Relaxed structures: P42/mnm Ti2N(110) on Pm-3m CoGa(111)

4 cells of Ti2N(110) on 6 of CoGa(111), with [1-10] along [1-21]; the film is strained by −0.4% and −0.5% in the plane and +0.4% along its normal. The learned potential PET-MAD placed the film on the substrate, for up to three pairs of terminations. DFT then relaxed up to 6 Å on each side of the interface, with the rest of the substrate held and the rest of the film rigid, and the same atoms of each slab alone.

The interface (48 Co, 48 Ga, 32 N and 64 Ti atoms), relaxed in r2SCAN+rVV10:
192
Lattice="0 6.9462 0 -12.0312 0 0 0 0 40.32" pbc="T T F"
Ga -10.025 3.471 7.298
Ga -6.014 3.471 7.298
Ga -2.004 3.471 7.298
Ga -12.03 6.944 7.298
Ga -8.019 6.944 7.298
Ga -4.009 6.944 7.298
Co -8.021 2.313 8.164
Co -4.011 2.313 8.164
Co 0 2.313 8.164
Co -10.026 5.786 8.164
Co -6.016 5.786 8.164
Co -2.006 5.786 8.164
Ga -10.027 1.157 8.818
Ga -6.016 1.157 8.818
Ga -2.006 1.157 8.818
Ga -8.021 4.63 8.818
Ga -4.011 4.63 8.818
Ga -0.001 4.63 8.818
Co -10.027 3.472 9.783
Co -6.017 3.472 9.783
Co -2.006 3.472 9.783
Co -8.022 6.945 9.783
Co -4.012 6.945 9.783
Co -0.001 6.945 9.783
Ga -8.021 2.315 10.542
Ga -4.011 2.315 10.542
Ga -0.001 2.315 10.542
Ga -10.027 5.788 10.542
Ga -6.016 5.788 10.542
Ga -2.006 5.788 10.542
Co -10.027 1.157 11.374
Co -6.016 1.157 11.374
Co -2.006 1.157 11.374
Co -8.022 4.63 11.374
Co -4.011 4.63 11.374
Co -0.001 4.63 11.374
Ga -8.021 0 12.186
Ga -4.011 0 12.186
Ga 0 0 12.186
Ga -10.026 3.473 12.186
Ga -6.016 3.473 12.186
Ga -2.005 3.473 12.186
Co -8.021 2.315 12.99
Co -4.01 2.315 12.99
Co 0 2.315 12.99
Co -10.026 5.789 12.99
Co -6.016 5.789 12.99
Co -2.005 5.789 12.99
Ga -10.026 1.158 13.809
Ga -6.016 1.158 13.809
Ga -2.005 1.158 13.809
Ga -8.021 4.631 13.809
Ga -4.01 4.631 13.809
Ga 0 4.631 13.809
Co -10.024 3.474 14.635
Co -6.015 3.475 14.64
Co -2.006 3.474 14.635
Co -8.028 6.942 14.639
Co -4.003 6.942 14.639
Co 0 6.943 14.641
Ga 0 2.304 15.432
Ga -8.032 2.318 15.455
Ga -3.999 2.318 15.455
Ga -10.021 5.789 15.466
Ga -6.015 5.776 15.45
Ga -2.009 5.788 15.466
Co -6.015 1.155 16.151
Co 0 4.627 16.22
Co -10.028 1.152 16.281
Co -2.002 1.152 16.281
Co -8.018 4.626 16.28
Co -4.012 4.626 16.281
Ga -10.03 3.465 17.086
Ga -6.015 3.469 17.112
Ga -2.001 3.465 17.086
Ga -8.035 6.942 17.112
Ga -3.995 6.942 17.112
Ga 0.001 6.932 17.108
Co -8.071 2.333 17.932
Co -3.959 2.333 17.933
Co 0.001 2.302 17.864
Co -9.989 5.767 17.932
Co -6.015 5.772 17.89
Co -2.04 5.767 17.932
Ga -6.015 1.135 18.441
Ga -12.03 4.666 18.616
Ga -7.968 4.634 18.817
Ga -4.061 4.633 18.819
Ga -10.057 1.045 18.853
Ga -1.972 1.045 18.852
Co -10.152 3.553 19.505
Co -1.875 3.554 19.505
Co -7.879 0.074 19.582
Co -4.151 0.074 19.582
Co -6.016 3.452 19.593
Co 0 6.915 19.571
Ti -12.029 2.268 20.413
Ti -8.594 2.331 20.532
Ti -3.431 2.331 20.533
Ti -6.011 1.592 20.799
Ti -6.012 5.513 20.95
Ti -12.027 5.263 21.133
Ti -9.041 5.439 21.069
Ti -2.982 5.441 21.067
Ti -10.536 0.595 22.454
Ti -1.488 0.595 22.455
N -12.028 2.013 22.466
N -9.01 1.975 22.532
N -3.014 1.975 22.532
N -7.519 5.416 22.471
N -4.505 5.416 22.471
N -10.531 5.468 22.497
N -1.493 5.467 22.498
Ti -7.56 0.514 22.618
Ti -4.464 0.514 22.619
Ti -10.49 3.395 22.573
Ti -1.534 3.395 22.573
N -6.012 1.939 22.711
Ti -7.483 3.394 22.66
Ti -4.541 3.394 22.66
Ti -6.012 5.447 23.943
Ti -12.027 5.484 23.952
Ti -9.032 5.466 23.957
Ti -2.991 5.466 23.957
Ti -12.027 1.949 24.572
Ti -9.038 1.951 24.607
Ti -2.986 1.951 24.607
Ti -6.012 1.949 24.672
N -10.524 1.964 26.03
N -7.516 1.964 26.03
N -4.508 1.964 26.03
N -1.5 1.964 26.03
Ti -10.524 4.024 26.03
Ti -7.516 4.024 26.03
Ti -4.508 4.024 26.03
Ti -1.5 4.024 26.03
N -12.027 5.437 26.03
N -9.02 5.437 26.03
N -6.012 5.437 26.03
N -3.004 5.437 26.03
Ti -10.524 6.85 26.03
Ti -7.516 6.85 26.03
Ti -4.508 6.85 26.03
Ti -1.5 6.85 26.03
Ti -12.027 1.964 27.455
Ti -9.02 1.964 27.455
Ti -6.012 1.964 27.455
Ti -3.004 1.964 27.455
Ti -12.027 5.437 28.106
Ti -9.02 5.437 28.106
Ti -6.012 5.437 28.106
Ti -3.004 5.437 28.106
Ti -10.524 0.547 29.504
Ti -7.516 0.547 29.504
Ti -4.508 0.547 29.504
Ti -1.501 0.547 29.504
N -12.028 1.962 29.524
N -9.021 1.962 29.524
N -6.013 1.962 29.524
N -3.005 1.962 29.524
Ti -10.524 3.374 29.502
Ti -7.516 3.374 29.502
Ti -4.508 3.374 29.502
Ti -1.501 3.374 29.502
N -10.523 5.432 29.5
N -7.516 5.432 29.5
N -4.508 5.432 29.5
N -1.5 5.432 29.5
Ti -12.028 5.433 30.927
Ti -9.02 5.433 30.927
Ti -6.012 5.433 30.927
Ti -3.004 5.433 30.927
Ti -12.027 1.962 31.606
Ti -9.019 1.962 31.606
Ti -6.012 1.962 31.606
Ti -3.004 1.962 31.606
N -10.525 1.959 32.886
N -7.518 1.959 32.886
N -4.51 1.959 32.886
N -1.502 1.959 32.886
Ti -10.523 4.019 32.871
Ti -7.516 4.019 32.871
Ti -4.508 4.019 32.871
Ti -1.5 4.019 32.871
Ti -10.524 6.846 32.871
Ti -7.517 6.846 32.871
Ti -4.509 6.846 32.871
Ti -1.501 6.846 32.871
N -9.022 5.433 33.09
N -6.014 5.433 33.09
N -3.007 5.433 33.09
N 0.001 5.433 33.09

The strained slab of P42/mnm Ti2N(110) alone (32 N and 64 Ti atoms), relaxed in r2SCAN+rVV10:
96
Lattice="0 6.9462 0 -12.0312 0 0 0 0 25.6" pbc="T T F"
Ti -12.025 1.928 6.587
Ti -9.018 1.928 6.587
Ti -6.01 1.928 6.587
Ti -3.002 1.928 6.587
Ti -12.025 5.402 7.091
Ti -9.018 5.402 7.091
Ti -6.01 5.402 7.091
Ti -3.002 5.402 7.091
N -10.522 5.402 8.405
N -7.514 5.402 8.405
N -4.506 5.402 8.405
N -1.498 5.402 8.405
Ti -10.522 0.508 8.489
Ti -7.514 0.508 8.489
Ti -4.506 0.508 8.489
Ti -1.498 0.508 8.489
N -12.025 1.929 8.538
N -9.018 1.929 8.538
N -6.01 1.929 8.538
N -3.002 1.929 8.538
Ti -10.522 3.349 8.489
Ti -7.514 3.349 8.489
Ti -4.506 3.349 8.489
Ti -1.498 3.349 8.489
Ti -12.025 5.402 9.891
Ti -9.018 5.402 9.891
Ti -6.01 5.402 9.891
Ti -3.002 5.402 9.891
Ti -12.025 1.929 10.556
Ti -9.018 1.929 10.556
Ti -6.01 1.929 10.556
Ti -3.002 1.929 10.556
N -10.522 1.929 11.973
N -7.514 1.929 11.973
N -4.506 1.929 11.973
N -1.498 1.929 11.973
Ti -10.521 3.989 11.973
Ti -7.514 3.989 11.973
Ti -4.506 3.989 11.973
Ti -1.498 3.989 11.973
N -12.025 5.402 11.973
N -9.018 5.402 11.973
N -6.01 5.402 11.973
N -3.002 5.402 11.973
Ti -10.521 6.814 11.973
Ti -7.514 6.814 11.973
Ti -4.506 6.814 11.973
Ti -1.498 6.814 11.973
Ti -12.025 1.929 13.398
Ti -9.018 1.929 13.398
Ti -6.01 1.929 13.398
Ti -3.002 1.929 13.398
Ti -12.025 5.402 14.049
Ti -9.018 5.402 14.049
Ti -6.01 5.402 14.049
Ti -3.002 5.402 14.049
Ti -10.522 0.512 15.447
Ti -7.514 0.512 15.447
Ti -4.506 0.512 15.447
Ti -1.499 0.512 15.447
Ti -10.522 3.339 15.444
Ti -7.514 3.339 15.444
Ti -4.506 3.339 15.444
Ti -1.499 3.339 15.444
N -10.521 5.397 15.442
N -7.514 5.397 15.442
N -4.506 5.397 15.442
N -1.498 5.397 15.442
N -12.027 1.926 15.466
N -9.019 1.926 15.466
N -6.011 1.926 15.466
N -3.003 1.926 15.466
Ti -12.026 5.397 16.869
Ti -9.018 5.397 16.869
Ti -6.01 5.397 16.869
Ti -3.002 5.397 16.869
Ti -12.025 1.927 17.548
Ti -9.017 1.927 17.548
Ti -6.01 1.927 17.548
Ti -3.002 1.927 17.548
N -10.523 1.923 18.828
N -7.515 1.923 18.828
N -4.508 1.923 18.828
N -1.5 1.923 18.828
Ti -10.521 3.983 18.813
Ti -7.514 3.983 18.813
Ti -4.506 3.983 18.813
Ti -1.498 3.983 18.813
Ti -10.523 6.811 18.813
Ti -7.515 6.811 18.813
Ti -4.507 6.811 18.813
Ti -1.499 6.811 18.813
N -12.028 5.398 19.033
N -9.02 5.398 19.033
N -6.013 5.398 19.033
N -3.005 5.398 19.033

The interface (48 Co, 48 Ga, 32 N and 64 Ti atoms), relaxed in r2SCAN+rVV10:
192
Lattice="0 6.9462 0 -12.0312 0 0 0 0 40.32" pbc="T T F"
Co -10.03 1.157 7.302
Co -6.02 1.157 7.302
Co -2.009 1.157 7.302
Co -8.025 4.63 7.302
Co -4.014 4.63 7.302
Co -0.004 4.63 7.302
Ga -10.028 3.472 7.763
Ga -6.018 3.472 7.763
Ga -2.008 3.472 7.763
Ga -8.023 6.945 7.763
Ga -4.013 6.945 7.763
Ga -0.002 6.945 7.763
Co -8.023 2.313 8.713
Co -4.012 2.313 8.713
Co -0.002 2.313 8.713
Co -10.028 5.786 8.713
Co -6.017 5.786 8.713
Co -2.007 5.786 8.713
Ga -10.027 1.156 9.564
Ga -6.017 1.156 9.564
Ga -2.006 1.156 9.564
Ga -8.022 4.629 9.564
Ga -4.011 4.629 9.564
Ga -0.001 4.629 9.564
Co -10.027 3.472 10.371
Co -6.016 3.472 10.371
Co -2.006 3.472 10.371
Co -8.021 6.945 10.371
Co -4.011 6.945 10.371
Co -0.001 6.945 10.371
Ga -8.021 2.315 11.138
Ga -4.011 2.315 11.138
Ga -0.001 2.315 11.138
Ga -10.027 5.788 11.138
Ga -6.016 5.788 11.138
Ga -2.006 5.788 11.138
Co -10.026 1.157 11.995
Co -6.016 1.157 11.995
Co -2.006 1.157 11.995
Co -8.021 4.63 11.995
Co -4.011 4.63 11.995
Co 0 4.63 11.995
Ga -8.021 0 12.785
Ga -4.01 0 12.785
Ga 0 0 12.785
Ga -10.026 3.473 12.785
Ga -6.016 3.473 12.785
Ga -2.005 3.473 12.785
Co -8.021 2.315 13.604
Co -4.01 2.315 13.604
Co 0 2.315 13.604
Co -10.026 5.789 13.604
Co -6.016 5.789 13.604
Co -2.005 5.789 13.604
Ga -10.027 1.162 14.424
Ga -6.015 1.162 14.424
Ga -2.005 1.165 14.427
Ga -8.021 4.631 14.419
Ga -4.004 4.631 14.446
Ga -0.007 4.631 14.446
Co -8.021 0.013 15.243
Co -3.994 0.002 15.247
Co -0.018 0.002 15.247
Co -10.013 3.472 15.245
Co -6.029 3.472 15.245
Co -2.006 3.483 15.252
Ga -10.039 5.79 16.004
Ga -6.004 5.79 16.004
Ga -12.027 2.33 16.056
Ga -8.021 2.312 16.111
Ga -4.016 2.33 16.056
Ga -2.006 5.789 16.121
Co -10.013 1.151 16.841
Co -6.029 1.152 16.841
Co -8.021 4.665 16.84
Co -2.006 1.205 16.851
Co -4.001 4.623 16.907
Co -0.01 4.623 16.907
Ga -3.968 0.003 17.709
Ga -0.043 0.003 17.709
Ga -9.979 3.447 17.754
Ga -6.065 3.448 17.754
Ga -2.006 3.573 17.847
Ga -8.022 6.916 17.827
Co -10.031 5.82 18.369
Co -6.013 5.82 18.369
Co -3.984 2.371 18.47
Co -0.028 2.371 18.47
Co -8.022 2.173 18.642
Co -2.006 5.864 18.68
Ga -10.22 1.208 19.286
Ga -5.823 1.208 19.286
Ga -2.006 1.364 19.308
Ga -8.022 4.455 19.306
Ga -11.712 4.526 19.486
Ga -4.331 4.526 19.486
Ti -3.716 6.79 20.484
Ti -0.298 6.789 20.484
Ti -9.498 6.165 20.639
Ti -6.547 6.165 20.639
Ti -3.534 2.697 21.124
Ti -0.48 2.697 21.124
Ti -9.505 2.933 21.083
Ti -6.541 2.933 21.083
Ti -2.007 4.961 22.412
N -8.023 2.833 22.474
N -11.028 2.857 22.478
N -5.018 2.858 22.478
N -2.007 2.893 22.469
Ti -11.059 4.926 22.52
Ti -4.987 4.926 22.52
N -3.504 6.351 22.491
N -0.51 6.351 22.491
Ti -11.011 0.806 22.625
Ti -8.023 0.787 22.627
Ti -5.035 0.807 22.625
Ti -2.007 0.817 22.629
Ti -8.023 4.887 22.627
N -9.52 6.33 22.627
N -6.526 6.329 22.627
Ti -9.529 2.867 23.943
Ti -6.517 2.867 23.943
Ti -3.498 2.899 23.943
Ti -0.517 2.899 23.943
Ti -9.533 6.313 24.634
Ti -6.513 6.313 24.634
Ti -3.501 6.301 24.581
Ti -0.514 6.301 24.581
Ti -11.031 1.436 26.022
Ti -8.023 1.436 26.022
Ti -5.015 1.436 26.022
Ti -2.007 1.436 26.022
N -9.527 2.849 26.022
N -6.519 2.849 26.022
N -3.511 2.849 26.022
N -0.503 2.849 26.022
Ti -11.031 4.261 26.022
Ti -8.023 4.261 26.022
Ti -5.015 4.261 26.022
Ti -2.007 4.261 26.022
N -11.031 6.322 26.022
N -8.023 6.322 26.022
N -5.015 6.322 26.022
N -2.007 6.322 26.022
Ti -9.527 6.322 27.447
Ti -6.519 6.322 27.447
Ti -3.511 6.322 27.447
Ti -0.503 6.322 27.447
Ti -9.527 2.849 28.098
Ti -6.519 2.849 28.098
Ti -3.511 2.849 28.098
Ti -0.503 2.849 28.098
Ti -11.031 0.785 29.494
Ti -8.024 0.785 29.494
Ti -5.016 0.785 29.494
Ti -2.008 0.785 29.494
N -11.031 2.844 29.491
N -8.023 2.844 29.491
N -5.015 2.844 29.491
N -2.007 2.844 29.491
Ti -11.031 4.905 29.496
Ti -8.023 4.905 29.496
Ti -5.016 4.905 29.496
Ti -2.008 4.905 29.496
N -9.528 6.319 29.516
N -6.52 6.319 29.516
N -3.512 6.319 29.516
N -0.504 6.319 29.516
Ti -9.527 2.844 30.919
Ti -6.519 2.844 30.919
Ti -3.511 2.844 30.919
Ti -0.504 2.844 30.919
Ti -9.527 6.32 31.598
Ti -6.519 6.32 31.598
Ti -3.511 6.32 31.598
Ti -0.503 6.32 31.598
Ti -11.031 1.43 32.863
Ti -8.023 1.43 32.863
Ti -5.015 1.43 32.863
Ti -2.007 1.43 32.863
Ti -11.032 4.258 32.862
Ti -8.024 4.258 32.862
Ti -5.016 4.258 32.862
Ti -2.008 4.258 32.862
N -11.033 6.316 32.878
N -8.025 6.316 32.878
N -5.017 6.316 32.878
N -2.009 6.316 32.878
N -9.53 2.844 33.082
N -6.522 2.844 33.082
N -3.514 2.844 33.082
N -0.506 2.844 33.082

The interface (48 Co, 48 Ga, 32 N and 64 Ti atoms), relaxed in r2SCAN+rVV10:
192
Lattice="0 6.9462 0 -12.0312 0 0 0 0 40.32" pbc="T T F"
Ga -10.025 3.471 6.973
Ga -6.014 3.471 6.973
Ga -2.004 3.471 6.973
Ga -12.03 6.944 6.973
Ga -8.019 6.944 6.973
Ga -4.009 6.944 6.973
Co -8.021 2.313 7.838
Co -4.011 2.313 7.838
Co 0 2.313 7.838
Co -10.026 5.786 7.838
Co -6.016 5.786 7.838
Co -2.006 5.786 7.838
Ga -10.027 1.157 8.492
Ga -6.016 1.157 8.492
Ga -2.006 1.157 8.492
Ga -8.021 4.63 8.492
Ga -4.011 4.63 8.492
Ga -0.001 4.63 8.492
Co -10.027 3.472 9.457
Co -6.017 3.472 9.457
Co -2.006 3.472 9.457
Co -8.022 6.945 9.457
Co -4.012 6.945 9.457
Co -0.001 6.945 9.457
Ga -8.021 2.315 10.216
Ga -4.011 2.315 10.216
Ga -0.001 2.315 10.216
Ga -10.027 5.788 10.216
Ga -6.016 5.788 10.216
Ga -2.006 5.788 10.216
Co -10.027 1.157 11.048
Co -6.016 1.157 11.048
Co -2.006 1.157 11.048
Co -8.022 4.63 11.048
Co -4.011 4.63 11.048
Co -0.001 4.63 11.048
Ga -8.021 0 11.86
Ga -4.011 0 11.86
Ga 0 0 11.86
Ga -10.026 3.473 11.86
Ga -6.016 3.473 11.86
Ga -2.005 3.473 11.86
Co -8.021 2.315 12.664
Co -4.01 2.315 12.664
Co 0 2.315 12.664
Co -10.026 5.789 12.664
Co -6.016 5.789 12.664
Co -2.005 5.789 12.664
Ga -10.026 1.158 13.483
Ga -6.016 1.158 13.483
Ga -2.005 1.158 13.483
Ga -8.021 4.631 13.483
Ga -4.01 4.631 13.483
Ga 0 4.631 13.483
Co -12.027 6.94 14.245
Co -8.026 0 14.333
Co -10.032 3.49 14.316
Co -6.018 3.48 14.293
Co -2.008 3.473 14.301
Co -4.024 6.941 14.269
Ga -12.022 2.321 15.118
Ga -8.031 2.321 15.11
Ga -4.024 2.313 15.096
Ga -6.042 5.794 15.144
Ga -2.008 5.791 15.093
Ga -10.013 5.796 15.166
Co -2.022 1.178 15.905
Co -3.997 4.634 15.901
Co -0.03 4.621 15.941
Co -10.008 1.175 15.957
Co -6.058 1.159 15.966
Co -8.021 4.651 15.978
Ga -0.002 6.946 16.583
Ga -4.026 0.008 16.657
Ga -5.988 3.464 16.749
Ga -10.051 3.527 16.813
Ga -1.987 3.477 16.824
Ga -8.075 6.9 16.979
Co -12.014 2.267 17.518
Co -4.003 2.317 17.481
Co -8.055 2.37 17.483
Co -2.009 5.864 17.527
Co -5.965 5.813 17.594
Co -10.147 5.892 17.657
Ga -3.907 4.585 18.348
Ga -2.019 1.3 18.498
Ga -6.249 1.086 18.61
Ga -0.105 4.414 18.553
Ga -9.999 1.281 18.698
Co -0.124 0.113 18.832
Ga -7.061 4.087 18.923
Co -4.017 0.275 18.964
Co -9.465 4.017 19.087
Co -2.203 3.386 19.614
Co -4.91 2.834 19.751
Co -8.055 2.094 19.879
Ti -8.12 6.175 20.049
Ti -2.022 5.903 20.089
Ti -5.191 5.803 20.196
Ti -10.936 5.955 20.221
Ti -3.533 1.13 21.339
Ti -0.515 1.148 21.304
N -2.014 2.551 21.424
Ti -9.56 3.876 21.451
Ti -9.597 1.125 21.614
Ti -6.513 1.108 21.556
N -11.072 2.514 21.607
N -5.05 2.526 21.62
Ti -6.578 3.902 21.621
Ti -0.501 3.91 21.576
N -9.504 5.999 21.62
N -6.625 6.002 21.587
N -3.564 5.967 21.57
N -0.519 5.991 21.574
N -8.058 2.489 21.697
Ti -3.543 3.933 21.652
Ti -2.026 6.065 22.947
Ti -11.069 6.004 22.996
Ti -8.056 5.985 23.003
Ti -5.056 6.03 22.988
Ti -2.041 2.474 23.594
Ti -11.081 2.498 23.671
Ti -8.056 2.493 23.687
Ti -5.03 2.478 23.659
N -0.553 2.498 25.043
Ti -3.539 4.566 25.033
Ti -0.544 4.57 25.027
N -2.043 5.978 25.045
Ti -9.561 0.449 25.074
Ti -6.554 0.444 25.078
Ti -3.542 0.441 25.08
Ti -0.54 0.442 25.08
N -9.569 2.515 25.071
N -6.544 2.505 25.072
N -3.529 2.494 25.051
Ti -9.564 4.572 25.081
Ti -6.548 4.569 25.052
N -11.065 5.978 25.063
N -8.057 5.976 25.073
N -5.047 5.977 25.06
Ti -11.065 2.507 26.483
Ti -8.057 2.507 26.483
Ti -5.049 2.507 26.483
Ti -2.041 2.507 26.483
Ti -11.065 5.98 27.134
Ti -8.057 5.98 27.134
Ti -5.049 5.98 27.134
Ti -2.041 5.98 27.134
Ti -9.561 1.095 28.542
Ti -6.553 1.095 28.542
Ti -3.545 1.095 28.542
Ti -0.537 1.095 28.542
N -11.065 2.505 28.547
N -8.057 2.505 28.547
N -5.049 2.505 28.547
N -2.041 2.505 28.547
Ti -9.561 3.912 28.542
Ti -6.553 3.912 28.542
Ti -3.545 3.912 28.542
Ti -0.537 3.912 28.542
N -9.561 5.975 28.536
N -6.553 5.975 28.536
N -3.545 5.975 28.536
N -0.537 5.975 28.536
Ti -11.065 5.977 29.948
Ti -8.057 5.977 29.948
Ti -5.05 5.977 29.948
Ti -2.042 5.977 29.948
Ti -11.065 2.501 30.616
Ti -8.057 2.501 30.616
Ti -5.049 2.501 30.616
Ti -2.041 2.501 30.616
Ti -9.56 0.409 31.982
Ti -6.552 0.409 31.982
Ti -3.544 0.409 31.982
Ti -0.536 0.409 31.982
Ti -9.561 4.589 31.985
Ti -6.553 4.589 31.985
Ti -3.546 4.589 31.985
Ti -0.538 4.589 31.985
N -9.561 2.5 32.057
N -6.553 2.5 32.057
N -3.545 2.5 32.057
N -0.538 2.5 32.057
N -11.065 5.969 32.079
N -8.057 5.969 32.079
N -5.049 5.969 32.079
N -2.042 5.969 32.079
Ti -11.065 2.491 33.357
Ti -8.057 2.491 33.357
Ti -5.049 2.491 33.357
Ti -2.041 2.491 33.357

The strained slab of P42/mnm Ti2N(110) alone (32 N and 64 Ti atoms), relaxed in r2SCAN+rVV10:
96
Lattice="0 6.9462 0 -12.0312 0 0 0 0 26.88" pbc="T T F"
Ti -11.092 5.808 6.925
Ti -8.085 5.808 6.925
Ti -5.077 5.808 6.925
Ti -2.069 5.808 6.925
Ti -9.588 0.961 8.21
Ti -6.581 0.961 8.21
Ti -3.573 0.961 8.21
Ti -0.565 0.961 8.21
N -11.092 2.335 8.152
N -8.085 2.335 8.152
N -5.077 2.335 8.152
N -2.069 2.335 8.152
Ti -9.588 3.71 8.211
Ti -6.581 3.71 8.211
Ti -3.573 3.71 8.211
Ti -0.565 3.71 8.211
N -9.588 5.809 8.22
N -6.581 5.809 8.22
N -3.573 5.809 8.22
N -0.565 5.809 8.22
Ti -11.092 5.809 9.63
Ti -8.085 5.809 9.63
Ti -5.077 5.809 9.63
Ti -2.069 5.809 9.63
Ti -11.092 2.335 10.292
Ti -8.085 2.335 10.292
Ti -5.077 2.335 10.292
Ti -2.069 2.335 10.292
Ti -9.588 0.274 11.704
Ti -6.581 0.274 11.704
Ti -3.573 0.274 11.704
Ti -0.565 0.274 11.704
N -9.588 2.335 11.695
N -6.581 2.335 11.695
N -3.573 2.335 11.695
N -0.565 2.335 11.695
Ti -9.588 4.397 11.703
Ti -6.581 4.397 11.703
Ti -3.573 4.397 11.703
Ti -0.565 4.397 11.703
N -11.092 5.808 11.695
N -8.085 5.808 11.695
N -5.077 5.808 11.695
N -2.069 5.808 11.695
Ti -11.092 2.336 13.118
Ti -8.085 2.336 13.118
Ti -5.077 2.336 13.118
Ti -2.069 2.336 13.118
Ti -11.092 5.809 13.769
Ti -8.085 5.809 13.769
Ti -5.077 5.809 13.769
Ti -2.069 5.809 13.769
Ti -9.588 0.923 15.177
Ti -6.58 0.923 15.177
Ti -3.573 0.923 15.177
Ti -0.565 0.923 15.177
N -11.092 2.333 15.182
N -8.085 2.333 15.182
N -5.077 2.333 15.182
N -2.069 2.333 15.182
Ti -9.588 3.741 15.177
Ti -6.58 3.741 15.177
Ti -3.573 3.741 15.177
Ti -0.565 3.741 15.177
N -9.588 5.804 15.171
N -6.58 5.804 15.171
N -3.573 5.804 15.171
N -0.565 5.804 15.171
Ti -11.093 5.805 16.583
Ti -8.085 5.805 16.583
Ti -5.077 5.805 16.583
Ti -2.069 5.805 16.583
Ti -11.092 2.33 17.252
Ti -8.085 2.33 17.252
Ti -5.077 2.33 17.252
Ti -2.069 2.33 17.252
Ti -9.587 0.238 18.617
Ti -6.58 0.238 18.617
Ti -3.572 0.238 18.617
Ti -0.564 0.238 18.617
Ti -9.589 4.417 18.62
Ti -6.581 4.417 18.62
Ti -3.573 4.417 18.62
Ti -0.565 4.417 18.62
N -9.588 2.328 18.692
N -6.581 2.328 18.692
N -3.573 2.328 18.692
N -0.565 2.328 18.692
N -11.092 5.798 18.714
N -8.085 5.798 18.714
N -5.077 5.798 18.714
N -2.069 5.798 18.714
Ti -11.092 2.319 19.992
Ti -8.084 2.319 19.992
Ti -5.077 2.319 19.992
Ti -2.069 2.319 19.992
